Relaxed structures from a DFT study of F on O's site next to Li on Zn's site in InGaZnO4 (P2/m)

They can include metastable forms and reference structures, such as a clean host or a free molecule. Learned potentials proposed many of the starting structures, and made any amorphous part.

A periodic cell (FGa24In24LiO95Zn23, charge +2, net moment 2 μB), relaxed in HSE06:
168
Lattice="-9.4983 3.2922 -8.6329 -2.0037 -9.8765 8.6329 -7.7547 6.5843 8.6329" pbc="T T T"
O -11.437 4.933 -5.45
O -8.585 3.272 -5.342
In -10.494 3.278 -4.367
In -7.625 1.652 -4.301
In -10.5 0.02 -4.223
O -6.653 0.008 -3.309
O -12.383 3.272 -3.335
O -9.538 -1.64 -3.154
O -9.542 1.667 -3.172
Zn -12.41 3.262 -1.354
Zn -12.446 0.001 -1.286
Zn -6.685 0.012 -1.317
Ga -3.804 1.639 -1.253
Zn -6.687 3.292 -1.339
Ga -9.548 4.933 -1.262
Zn -12.432 6.578 -1.321
Ga -15.26 8.32 -1.262
Ga -9.544 -1.64 -1.203
Ga -9.545 1.655 -1.23
O -4.715 -0.004 -1.058
O -10.462 -3.285 -1.049
O -10.456 0.014 -1.027
O -10.454 3.294 -1.009
O -7.697 -1.628 -0.908
O -13.462 1.657 -0.901
O -7.706 1.658 -0.896
O -13.426 4.903 -0.937
O -15.32 4.983 0.846
O -15.332 8.169 0.841
O -9.542 -4.952 0.922
O -9.536 -1.66 0.928
O -3.808 -1.655 0.949
O -3.789 1.629 0.931
O -12.542 -3.3 1.03
O -12.55 -0.004 1.042
O -1.033 -0.014 1.05
O -9.545 1.645 0.98
O -9.549 4.948 0.975
O -12.555 6.586 1.01
O -6.778 -3.293 1.057
O -6.794 0.014 1.088
O -12.538 3.298 1.092
O -6.79 3.297 1.116
Ga -7.699 -4.934 1.243
Ga -13.453 -1.655 1.244
Ga -1.952 -1.668 1.176
Ga -13.455 1.648 1.246
Ga -7.702 1.654 1.242
Ga -13.451 4.942 1.233
Zn -10.57 -6.594 1.307
Zn -10.565 -3.303 1.328
Zn -4.798 -3.302 1.318
Ga -7.691 -1.644 1.253
Zn -10.569 -0.016 1.298
Zn -4.81 -0.003 1.329
Zn -10.559 3.3 1.322
Zn -16.349 6.575 1.414
O -7.705 -4.935 3.187
O -13.447 -1.661 3.192
O -1.928 -1.694 3.157
O -7.707 -1.639 3.206
O -13.44 1.645 3.198
O -7.724 1.678 3.243
O -7.731 4.906 3.24
O -13.475 4.95 3.176
O -13.485 8.235 3.16
O -10.606 -3.306 3.312
O -4.839 -3.322 3.307
O -10.622 -0.048 3.292
O -4.864 0.015 3.33
O -16.376 3.311 3.307
O -4.8 3.285 3.294
O -16.376 6.58 3.343
O -10.636 6.639 3.28
O -10.539 3.298 3.362
In -9.66 1.583 4.235
In -6.688 3.292 4.212
In -6.757 -6.578 4.288
In -9.627 -4.947 4.307
In -12.498 -3.305 4.321
In -6.753 -3.297 4.307
In -15.358 -1.651 4.313
In -9.633 -1.671 4.32
In -3.868 -1.655 4.277
In -12.515 -0.02 4.304
In -6.753 -0.01 4.33
In -15.38 1.647 4.298
In -3.846 1.637 4.308
In -12.508 3.304 4.298
In -15.384 4.937 4.344
In -9.67 5.015 4.258
In -12.524 6.605 4.307
In -3.901 -4.932 4.41
O -8.648 -6.583 5.317
O -2.912 -6.595 5.35
O -14.4 -3.3 5.329
O -8.653 -3.299 5.324
O -14.406 0.002 5.314
O -8.671 0.026 5.324
O -14.402 3.288 5.313
O -5.816 -8.214 5.424
O -11.551 -4.957 5.437
O -2.915 -3.27 5.357
O -5.797 -1.656 5.437
O -17.295 1.633 5.448
O -11.538 1.647 5.419
F -8.622 3.296 5.429
O -11.545 4.945 5.413
O -5.829 -4.942 5.457
O -11.554 -1.647 5.452
O -5.833 1.683 5.458
Zn -2.95 -6.596 7.345
Zn -8.695 -3.315 7.306
Zn -8.662 -0.065 7.308
Zn -14.447 0.022 7.299
Zn -14.463 3.312 7.305
Zn -8.722 6.558 7.299
Ga -5.813 -4.948 7.406
Ga -5.793 -1.684 7.378
Ga -11.553 -1.647 7.392
Ga -5.746 1.551 7.379
Ga -17.305 1.666 7.404
Ga -11.641 1.66 7.352
O -9.729 1.662 7.409
Ga -11.544 4.947 7.376
O -6.673 3.286 7.487
Li -8.748 3.362 7.478
O -6.724 -6.595 7.612
O -12.454 -3.299 7.6
O -6.723 -3.3 7.608
O -18.228 0.024 7.57
O -12.477 0.007 7.59
O -6.705 -0.04 7.579
O -12.485 3.306 7.574
O -3.97 -8.247 7.699
O -9.716 -4.952 7.733
O -3.97 -4.941 7.698
O -9.705 -1.662 7.715
O -15.446 -1.63 7.692
O -15.462 1.659 7.706
O -9.729 4.937 7.724
O -11.545 -1.622 9.547
O -11.421 1.657 9.461
O -5.795 -4.935 9.565
O -5.805 -1.637 9.592
O -8.818 0.06 9.605
O -8.789 3.215 9.59
O -8.807 -3.292 9.719
O -14.545 0.001 9.675
Ga -3.951 -8.246 9.863
Zn -6.797 -6.595 9.922
Ga -9.714 -4.939 9.875
Zn -12.573 -3.272 9.919
Ga -15.463 -1.648 9.856
Ga -9.708 -1.636 9.877
Zn -12.554 0.024 9.941
Zn -6.818 -3.295 9.963
Zn -6.819 0.007 9.96
Ga -9.676 1.651 10.099
O -9.698 -1.612 11.821
O -12.595 0.045 11.926
O -9.701 1.65 11.936
O -6.87 -3.312 11.962
In -8.766 -3.282 12.948
In -11.641 -1.615 12.937
In -8.747 -0.008 13.035
O -10.673 -3.296 13.932
O -7.842 -4.982 14.082

A periodic cell (FGa24In24LiO95Zn23, charge +1, net moment 1 μB), relaxed in HSE06:
168
Lattice="-9.4983 3.2922 -8.6329 -2.0037 -9.8765 8.6329 -7.7547 6.5843 8.6329" pbc="T T T"
O -11.441 4.936 -5.445
O -8.588 3.272 -5.339
In -10.497 3.279 -4.351
In -10.514 -0.002 -4.327
In -7.628 1.649 -4.292
O -6.648 0.006 -3.302
O -12.392 3.283 -3.321
O -9.558 -1.642 -3.19
O -9.555 1.646 -3.192
Zn -12.445 -0.004 -1.327
Zn -6.688 0.008 -1.311
Ga -9.551 1.645 -1.253
Zn -12.414 3.261 -1.338
Zn -6.69 3.292 -1.333
Ga -9.549 4.93 -1.262
Zn -12.431 6.579 -1.321
Ga -15.256 8.322 -1.257
Ga -9.55 -1.639 -1.242
Ga -3.804 1.638 -1.248
O -10.466 -3.279 -1.042
O -10.461 0.008 -1.03
O -4.717 -0.003 -1.047
O -10.451 3.288 -1.022
O -7.708 -1.632 -0.929
O -13.459 1.646 -0.915
O -7.714 1.656 -0.906
O -13.428 4.906 -0.935
O -15.324 8.182 0.84
O -9.545 -4.948 0.925
O -9.54 -1.653 0.93
O -3.786 1.633 0.929
O -15.313 4.983 0.853
O -12.543 -3.293 1.041
O -6.796 -3.285 1.043
O -3.81 -1.645 0.956
O -12.547 -0.003 1.048
O -1.03 0.007 1.04
O -9.55 1.643 0.976
O -9.551 4.937 0.978
O -12.556 6.585 1.019
O -6.801 0.013 1.083
O -12.536 3.293 1.081
O -6.792 3.289 1.111
Ga -7.704 -4.933 1.24
Ga -1.95 -1.65 1.184
Ga -13.45 -1.65 1.243
Ga -13.45 4.939 1.245
Zn -10.568 -6.587 1.309
Zn -10.564 -3.297 1.317
Zn -4.816 -3.289 1.33
Ga -7.704 -1.642 1.258
Zn -10.57 -0.016 1.306
Zn -4.813 0 1.334
Ga -13.449 1.642 1.255
Ga -7.712 1.651 1.252
Zn -10.559 3.291 1.341
Zn -16.342 6.582 1.41
O -7.703 -4.936 3.186
O -13.448 -1.653 3.196
O -1.946 -1.651 3.166
O -7.706 -1.642 3.208
O -13.44 1.647 3.205
O -7.732 1.68 3.249
O -13.466 4.94 3.184
O -7.732 4.902 3.244
O -13.486 8.233 3.166
O -10.604 -3.305 3.308
O -4.864 -3.287 3.319
O -10.621 -0.044 3.302
O -4.873 0.025 3.336
O -16.341 3.307 3.304
O -4.805 3.289 3.294
O -16.345 6.58 3.34
O -10.634 6.629 3.286
O -10.537 3.291 3.375
In -6.693 3.291 4.221
In -6.758 -6.579 4.302
In -9.627 -4.947 4.299
In -3.876 -4.932 4.3
In -12.497 -3.301 4.315
In -6.754 -3.297 4.326
In -9.632 -1.67 4.326
In -15.357 -1.647 4.314
In -3.874 -1.647 4.295
In -12.51 -0.013 4.326
In -6.76 -0.01 4.341
In -15.38 1.65 4.312
In -9.664 1.579 4.286
In -3.851 1.641 4.315
In -12.502 3.292 4.332
In -9.67 5.008 4.272
In -12.524 6.6 4.308
In -15.381 4.934 4.357
O -8.651 -6.582 5.321
O -2.899 -6.575 5.31
O -14.401 -3.297 5.328
O -8.655 -3.307 5.326
O -2.905 -3.288 5.318
O -14.41 0.002 5.321
O -8.665 0.009 5.326
O -14.4 3.289 5.329
O -5.82 -8.224 5.434
O -11.551 -4.956 5.435
O -5.808 -4.945 5.443
O -11.555 -1.658 5.45
O -5.8 -1.647 5.448
O -11.534 1.642 5.432
O -17.308 1.657 5.43
F -8.621 3.294 5.437
O -11.545 4.95 5.42
O -5.834 1.689 5.463
Zn -2.947 -6.584 7.3
Zn -8.698 -3.303 7.311
Zn -14.421 0.028 7.312
Zn -8.716 0.022 7.325
Zn -14.437 3.304 7.325
Zn -8.722 6.556 7.313
Ga -5.804 -4.946 7.385
Ga -5.801 -1.675 7.391
Ga -11.547 -1.644 7.397
Ga -5.752 1.551 7.388
Ga -17.306 1.676 7.378
Ga -11.533 1.654 7.397
Ga -11.545 4.94 7.387
Li -8.805 3.293 7.525
O -6.672 3.289 7.497
O -6.723 -6.59 7.609
O -12.454 -3.304 7.601
O -6.721 -3.305 7.6
O -18.222 0.031 7.56
O -12.456 0.006 7.579
O -6.716 -0.033 7.584
O -12.459 3.297 7.566
O -3.965 -8.229 7.687
O -9.719 -4.952 7.732
O -3.964 -4.939 7.703
O -9.703 -1.658 7.71
O -15.439 -1.629 7.687
O -9.718 1.641 7.732
O -15.467 1.657 7.7
O -9.732 4.94 7.726
O -5.792 -4.934 9.569
O -11.546 -1.636 9.551
O -5.795 -1.647 9.581
O -11.561 1.657 9.574
O -8.803 -3.309 9.715
O -14.558 -0.002 9.671
O -8.786 -0.012 9.688
O -8.759 3.293 9.659
Ga -9.701 1.65 9.82
Ga -3.948 -8.232 9.867
Zn -6.797 -6.59 9.922
Ga -9.716 -4.947 9.88
Zn -12.571 -3.278 9.926
Ga -9.705 -1.651 9.878
Ga -15.463 -1.648 9.862
Zn -6.817 -3.298 9.965
Zn -12.568 0.009 9.95
Zn -6.819 0 9.953
O -9.715 -1.653 11.828
O -9.702 1.654 11.8
O -12.618 0.008 11.938
O -6.871 -3.31 11.964
In -8.76 0.012 12.921
In -8.767 -3.281 12.962
In -11.642 -1.623 12.952
O -10.676 -3.304 13.946
O -7.84 -4.981 14.084

A periodic cell (FGa24In24LiO95Zn23), relaxed in HSE06:
168
Lattice="-9.4983 3.2922 -8.6329 -2.0037 -9.8765 8.6329 -7.7547 6.5843 8.6329" pbc="T T T"
O -11.446 4.941 -5.446
O -8.598 3.294 -5.326
In -10.504 -0.004 -4.379
In -7.628 1.642 -4.341
In -10.502 3.283 -4.342
O -6.656 0.005 -3.316
O -12.393 3.289 -3.314
O -9.554 -1.637 -3.202
O -9.553 1.639 -3.208
Ga -9.549 -1.646 -1.26
Zn -12.442 0.002 -1.34
Zn -6.692 0.006 -1.33
Ga -9.553 1.644 -1.277
Zn -12.441 3.292 -1.327
Zn -6.694 3.288 -1.335
Ga -9.553 4.934 -1.258
Zn -12.451 6.582 -1.316
Ga -3.799 1.636 -1.24
Ga -15.32 8.202 -1.242
O -4.719 -0.006 -1.052
O -10.458 -3.29 -1.048
O -10.458 0.005 -1.029
O -10.455 3.287 -1.032
O -7.709 -1.634 -0.926
O -13.458 1.649 -0.923
O -7.721 1.651 -0.913
O -13.464 4.928 -0.932
O -9.545 -4.942 0.921
O -9.541 -1.655 0.931
O -3.817 -1.648 0.945
O -3.787 1.634 0.921
O -15.285 4.924 0.949
O -15.292 8.24 0.939
O -12.543 -3.292 1.039
O -6.796 -3.285 1.045
O -12.547 0 1.044
O -9.548 1.645 0.98
O -9.549 4.938 0.971
O -12.549 6.585 1.034
O -6.804 0.015 1.08
O -1.033 0.006 1.051
O -12.525 3.291 1.066
O -6.792 3.289 1.085
Ga -7.702 -4.936 1.238
Ga -1.954 -1.655 1.184
Ga -13.45 -1.646 1.241
Ga -13.448 1.647 1.248
Ga -13.449 4.935 1.248
Zn -10.565 -6.587 1.315
Zn -10.562 -3.296 1.317
Zn -4.817 -3.292 1.331
Ga -7.705 -1.641 1.252
Zn -10.569 -0.014 1.295
Zn -4.815 -0.003 1.329
Ga -7.713 1.652 1.255
Zn -10.557 3.289 1.336
Zn -16.324 6.581 1.269
O -7.702 -4.936 3.187
O -13.451 -1.649 3.191
O -7.705 -1.64 3.205
O -1.96 -1.636 3.172
O -13.439 1.65 3.199
O -7.727 1.688 3.245
O -13.431 4.935 3.199
O -7.728 4.892 3.241
O -13.45 8.236 3.187
O -10.605 -3.303 3.309
O -4.862 -3.291 3.321
O -10.623 -0.043 3.294
O -4.863 0.01 3.322
O -16.352 3.286 3.316
O -4.806 3.291 3.286
O -16.344 6.58 3.29
O -10.624 6.627 3.291
O -10.543 3.292 3.366
In -6.755 -6.58 4.315
In -9.628 -4.946 4.309
In -3.872 -4.935 4.307
In -12.502 -3.298 4.314
In -6.752 -3.294 4.324
In -9.631 -1.666 4.322
In -15.367 -1.644 4.318
In -3.871 -1.646 4.303
In -12.511 -0.01 4.323
In -6.751 -0.003 4.342
In -15.379 1.649 4.32
In -9.661 1.581 4.273
In -3.861 1.641 4.319
In -12.499 3.294 4.34
In -6.683 3.29 4.27
In -15.38 4.941 4.304
In -9.663 5.002 4.272
In -12.515 6.597 4.32
O -8.656 -6.591 5.318
O -2.9 -6.582 5.322
O -14.399 -3.293 5.326
O -8.654 -3.304 5.325
O -2.891 -3.29 5.309
O -14.405 0.003 5.322
O -8.667 0.01 5.318
O -14.404 3.298 5.322
O -5.809 -8.226 5.446
O -11.556 -4.947 5.44
O -5.808 -4.94 5.447
O -11.554 -1.656 5.445
O -5.802 -1.647 5.448
O -17.309 1.647 5.44
O -11.531 1.639 5.428
O -5.811 1.667 5.429
F -8.648 3.291 5.412
O -11.533 4.948 5.429
Zn -2.943 -6.588 7.31
Zn -8.697 -3.297 7.314
Zn -14.445 0.002 7.318
Zn -8.705 0.032 7.324
Zn -14.441 3.299 7.315
Zn -8.706 6.542 7.32
Ga -5.805 -4.936 7.39
Ga -11.549 -1.642 7.395
Ga -5.805 -1.638 7.396
Ga -17.309 1.64 7.389
Ga -11.53 1.65 7.397
Ga -5.819 1.67 7.395
Ga -11.535 4.933 7.396
Li -8.699 3.288 7.538
O -6.72 -6.586 7.603
O -12.461 -3.299 7.601
O -6.719 -3.289 7.596
O -18.216 -0.01 7.565
O -12.462 0.003 7.573
O -6.714 0.008 7.575
O -12.462 3.291 7.559
O -6.712 3.289 7.605
O -3.958 -8.238 7.693
O -9.72 -4.948 7.722
O -3.961 -4.936 7.698
O -9.704 -1.652 7.704
O -15.472 -1.643 7.692
O -9.717 1.643 7.737
O -15.465 1.652 7.701
O -9.722 4.932 7.736
O -5.792 -4.932 9.557
O -11.543 -1.636 9.556
O -5.793 -1.646 9.567
O -11.568 1.651 9.574
O -8.805 -3.31 9.71
O -14.545 0.002 9.67
O -8.789 -0.016 9.693
O -8.797 3.289 9.718
Ga -9.707 1.648 9.821
Ga -3.948 -8.235 9.869
Zn -6.8 -6.588 9.926
Ga -9.714 -4.949 9.887
Zn -12.574 -3.277 9.929
Ga -15.46 -1.642 9.871
Ga -9.703 -1.65 9.884
Zn -6.815 -3.291 9.96
Zn -12.567 0.006 9.959
Zn -6.816 0 9.959
O -9.712 -1.662 11.835
O -9.714 1.63 11.808
O -12.613 0.005 11.948
O -6.861 -3.297 11.951
In -8.759 0.005 12.938
In -8.756 -3.291 12.969
In -11.636 -1.63 12.959
O -10.671 -3.31 13.949
O -7.818 -4.962 14.056

A periodic cell (FGa24In24LiO95Zn23, charge +2, net moment 2 μB), relaxed in DD-r2SCAN (24.7% exact exchange):
168
Lattice="-9.4467 3.2725 -8.5453 -1.9887 -9.8174 8.5453 -7.7065 6.545 8.5453" pbc="T T T"
O -11.373 4.903 -5.403
O -8.537 3.252 -5.295
In -7.584 1.643 -4.253
In -10.435 3.259 -4.327
In -10.443 0.021 -4.176
O -6.615 0.008 -3.271
O -12.315 3.252 -3.304
O -9.487 -1.632 -3.12
O -9.492 1.661 -3.137
Zn -12.375 0.002 -1.267
Zn -6.646 0.012 -1.295
Zn -12.339 3.243 -1.337
Zn -6.648 3.274 -1.319
Zn -12.361 6.54 -1.306
Ga -15.175 8.275 -1.253
Ga -9.492 -1.63 -1.188
Ga -9.494 1.647 -1.211
Ga -3.785 1.629 -1.24
Ga -9.498 4.905 -1.244
O -10.403 -3.265 -1.038
O -10.397 0.014 -1.018
O -4.687 -0.004 -1.046
O -10.397 3.276 -0.997
O -7.655 -1.619 -0.905
O -13.387 1.649 -0.897
O -7.665 1.65 -0.892
O -13.352 4.874 -0.937
O -15.235 4.961 0.825
O -15.245 8.115 0.821
O -9.487 -4.923 0.91
O -9.48 -1.65 0.916
O -3.78 -1.648 0.933
O -3.765 1.619 0.917
O -12.471 -3.281 1.011
O -6.738 -3.273 1.038
O -12.48 -0.004 1.022
O -1.027 -0.017 1.03
O -9.491 1.636 0.965
O -9.494 4.921 0.959
O -12.487 6.548 0.991
O -6.755 0.014 1.065
O -12.47 3.281 1.071
O -6.751 3.279 1.096
Ga -7.654 -4.904 1.219
Ga -1.936 -1.662 1.156
Ga -13.374 -1.645 1.222
Ga -7.644 -1.634 1.23
Ga -13.377 1.639 1.222
Ga -7.656 1.644 1.219
Ga -13.377 4.915 1.209
Zn -10.509 -6.557 1.282
Zn -10.506 -3.284 1.302
Zn -4.77 -3.285 1.291
Zn -10.511 -0.016 1.273
Zn -4.783 -0.006 1.3
Zn -10.503 3.283 1.296
Zn -16.257 6.538 1.402
O -7.66 -4.905 3.146
O -1.914 -1.687 3.118
O -13.401 4.923 3.135
O -13.41 8.186 3.12
O -13.369 -1.65 3.152
O -7.661 -1.629 3.165
O -10.561 -0.047 3.25
O -13.362 1.636 3.157
O -7.679 1.667 3.198
O -7.688 4.879 3.196
O -10.575 6.6 3.238
O -10.545 -3.285 3.271
O -4.809 -3.305 3.264
O -4.836 0.014 3.285
O -16.282 3.295 3.264
O -10.48 3.28 3.316
O -4.771 3.266 3.25
O -16.282 6.542 3.312
In -6.718 -6.539 4.239
In -3.845 -1.645 4.225
In -15.291 1.639 4.245
In -9.603 1.575 4.182
In -12.436 3.284 4.246
In -6.65 3.274 4.157
In -9.613 4.984 4.212
In -9.571 -4.917 4.259
In -12.426 -3.285 4.272
In -6.713 -3.277 4.257
In -9.577 -1.659 4.272
In -15.27 -1.64 4.265
In -12.442 -0.018 4.256
In -6.714 -0.009 4.279
In -3.825 1.627 4.259
In -15.295 4.908 4.302
In -12.453 6.566 4.258
In -3.878 -4.902 4.366
O -2.895 -6.557 5.296
O -8.596 -6.541 5.264
O -14.317 -3.28 5.272
O -8.601 -3.278 5.269
O -2.9 -3.247 5.304
O -14.323 0.004 5.258
O -8.62 0.028 5.267
O -14.317 3.267 5.258
O -5.782 -8.165 5.367
O -11.485 -4.927 5.381
O -5.797 -4.912 5.4
O -11.487 -1.636 5.394
O -5.762 -1.647 5.378
O -17.192 1.624 5.39
O -11.469 1.639 5.36
O -5.801 1.675 5.396
F -8.57 3.276 5.361
O -11.48 4.916 5.355
Zn -8.642 -3.295 7.235
Zn -8.606 -0.068 7.236
Zn -14.36 0.023 7.227
Zn -14.376 3.292 7.234
Zn -8.666 6.521 7.226
Zn -2.93 -6.557 7.274
Ga -5.781 -4.919 7.332
Ga -5.758 -1.675 7.304
Ga -11.487 -1.636 7.317
Ga -5.713 1.538 7.299
Ga -17.205 1.657 7.328
Ga -11.573 1.652 7.277
O -9.664 1.658 7.317
Ga -11.477 4.916 7.301
Li -8.694 3.346 7.39
O -6.645 3.267 7.392
O -6.683 -6.556 7.535
O -12.382 -3.277 7.521
O -6.683 -3.28 7.531
O -18.121 0.027 7.49
O -12.402 0.008 7.509
O -6.663 -0.041 7.498
O -12.411 3.288 7.495
O -3.946 -8.198 7.615
O -9.661 -4.921 7.65
O -3.948 -4.911 7.612
O -9.65 -1.652 7.629
O -15.357 -1.619 7.604
O -15.372 1.649 7.623
O -9.67 4.906 7.632
O -11.475 -1.609 9.447
O -11.347 1.648 9.352
O -5.757 -4.904 9.464
O -5.769 -1.625 9.49
O -8.766 0.064 9.493
O -8.732 3.194 9.483
O -8.755 -3.27 9.611
O -14.459 0 9.568
Ga -15.373 -1.637 9.745
Ga -3.923 -8.198 9.753
Zn -6.756 -6.555 9.809
Ga -9.654 -4.908 9.765
Zn -6.778 -3.274 9.847
Zn -12.501 -3.249 9.807
Ga -9.647 -1.623 9.765
Zn -12.479 0.028 9.827
Zn -6.779 0.012 9.844
Ga -9.615 1.643 9.99
O -9.636 -1.598 11.692
O -6.827 -3.291 11.83
O -12.518 0.047 11.797
O -9.642 1.642 11.813
In -8.711 -3.261 12.809
In -11.57 -1.605 12.799
In -8.692 -0.007 12.9
O -10.606 -3.274 13.787
O -7.795 -4.952 13.934

A periodic cell (FGa24In24LiO95Zn23, charge +1, net moment 1 μB), relaxed in DD-r2SCAN (24.7% exact exchange):
168
Lattice="-9.4467 3.2725 -8.5453 -1.9887 -9.8174 8.5453 -7.7065 6.545 8.5453" pbc="T T T"
O -11.376 4.906 -5.393
O -8.539 3.251 -5.287
In -10.456 0 -4.275
In -10.438 3.26 -4.305
In -7.587 1.641 -4.238
O -6.609 0.007 -3.258
O -12.323 3.263 -3.285
O -9.508 -1.634 -3.151
O -9.504 1.639 -3.15
Zn -12.373 -0.004 -1.305
Zn -6.647 0.009 -1.283
Zn -12.342 3.243 -1.316
Zn -6.65 3.274 -1.308
Zn -12.359 6.541 -1.301
Ga -9.499 -1.629 -1.22
Ga -9.5 1.637 -1.227
Ga -3.783 1.628 -1.229
Ga -9.498 4.903 -1.24
Ga -15.171 8.277 -1.244
O -10.408 -3.26 -1.025
O -10.403 0.009 -1.015
O -4.689 -0.004 -1.031
O -10.393 3.271 -1.005
O -7.666 -1.622 -0.92
O -13.384 1.638 -0.905
O -7.672 1.648 -0.896
O -13.355 4.879 -0.93
O -15.227 4.961 0.837
O -15.237 8.127 0.824
O -9.489 -4.92 0.917
O -9.484 -1.643 0.922
O -3.782 -1.636 0.945
O -3.761 1.624 0.919
O -12.471 -3.274 1.027
O -6.757 -3.266 1.028
O -12.475 -0.002 1.033
O -1.023 0.005 1.024
O -9.494 1.635 0.964
O -9.496 4.91 0.967
O -12.486 6.547 1.005
O -6.762 0.013 1.066
O -12.466 3.276 1.066
O -6.753 3.271 1.097
Ga -7.658 -4.903 1.222
Ga -13.371 -1.639 1.225
Ga -7.657 -1.633 1.238
Ga -1.933 -1.643 1.169
Ga -13.371 1.633 1.234
Ga -7.666 1.641 1.234
Ga -13.375 4.912 1.225
Zn -10.506 -6.551 1.289
Zn -10.505 -3.278 1.296
Zn -4.789 -3.269 1.305
Zn -10.512 -0.015 1.287
Zn -4.785 -0.001 1.31
Zn -10.501 3.273 1.32
Zn -16.247 6.544 1.404
O -1.932 -1.642 3.132
O -13.391 4.912 3.148
O -13.411 8.184 3.132
O -7.657 -4.906 3.151
O -13.369 -1.642 3.16
O -7.66 -1.632 3.171
O -13.361 1.638 3.167
O -7.687 1.669 3.21
O -7.688 4.876 3.205
O -10.542 -3.284 3.271
O -4.835 -3.268 3.279
O -10.558 -0.041 3.265
O -4.843 0.024 3.295
O -16.244 3.291 3.267
O -10.476 3.273 3.335
O -4.775 3.27 3.255
O -16.249 6.542 3.316
O -10.573 6.59 3.25
In -3.85 -1.637 4.248
In -9.606 1.572 4.246
In -6.654 3.272 4.17
In -9.612 4.977 4.232
In -6.718 -6.54 4.258
In -9.571 -4.917 4.256
In -3.852 -4.902 4.256
In -12.424 -3.281 4.271
In -6.713 -3.277 4.281
In -9.575 -1.659 4.281
In -15.269 -1.636 4.27
In -12.437 -0.011 4.282
In -6.719 -0.01 4.294
In -15.29 1.641 4.266
In -3.828 1.632 4.27
In -12.43 3.274 4.284
In -15.291 4.905 4.322
In -12.451 6.561 4.264
O -8.599 -6.54 5.273
O -2.881 -6.535 5.259
O -14.317 -3.277 5.276
O -8.604 -3.287 5.276
O -2.889 -3.267 5.269
O -14.326 0.004 5.269
O -8.612 0.009 5.274
O -14.314 3.268 5.279
O -5.786 -8.174 5.382
O -11.483 -4.926 5.384
O -5.773 -4.915 5.391
O -11.487 -1.647 5.397
O -5.765 -1.637 5.395
O -17.206 1.65 5.376
O -11.468 1.635 5.379
O -5.801 1.681 5.406
F -8.566 3.276 5.375
O -11.479 4.92 5.367
Zn -2.926 -6.544 7.233
Zn -8.644 -3.283 7.246
Zn -14.334 0.029 7.244
Zn -8.666 6.519 7.246
Ga -5.769 -4.916 7.316
Ga -5.767 -1.666 7.321
Ga -11.48 -1.633 7.327
Zn -8.661 0.02 7.257
Ga -5.719 1.539 7.313
Ga -11.465 1.646 7.326
Ga -17.205 1.668 7.308
Zn -14.35 3.284 7.259
Ga -11.476 4.91 7.317
Li -8.751 3.274 7.44
O -6.644 3.27 7.406
O -6.68 -6.55 7.535
O -12.381 -3.281 7.526
O -6.68 -3.285 7.526
O -18.114 0.034 7.484
O -12.381 0.008 7.506
O -6.675 -0.034 7.508
O -12.385 3.278 7.495
O -3.94 -8.18 7.608
O -3.94 -4.91 7.624
O -15.35 -1.619 7.603
O -9.646 -1.647 7.63
O -15.377 1.647 7.621
O -9.658 1.634 7.644
O -9.671 4.909 7.639
O -9.662 -4.921 7.654
O -5.754 -4.903 9.471
O -11.475 -1.625 9.455
O -5.758 -1.634 9.484
O -11.485 1.647 9.475
O -8.749 -3.287 9.611
O -14.472 -0.003 9.568
O -8.732 -0.009 9.585
O -8.7 3.274 9.559
Ga -9.637 1.644 9.717
Ga -3.919 -8.183 9.761
Zn -6.755 -6.55 9.813
Ga -9.656 -4.914 9.774
Zn -12.499 -3.256 9.819
Ga -15.372 -1.638 9.756
Ga -9.643 -1.638 9.771
Zn -12.494 0.011 9.84
Zn -6.776 0.005 9.843
Zn -6.777 -3.276 9.855
O -9.654 -1.641 11.704
O -9.64 1.647 11.678
O -6.827 -3.288 11.837
O -12.541 0.008 11.812
In -8.711 -3.26 12.829
In -11.57 -1.613 12.82
In -8.705 0.014 12.789
O -10.608 -3.282 13.806
O -7.792 -4.951 13.94
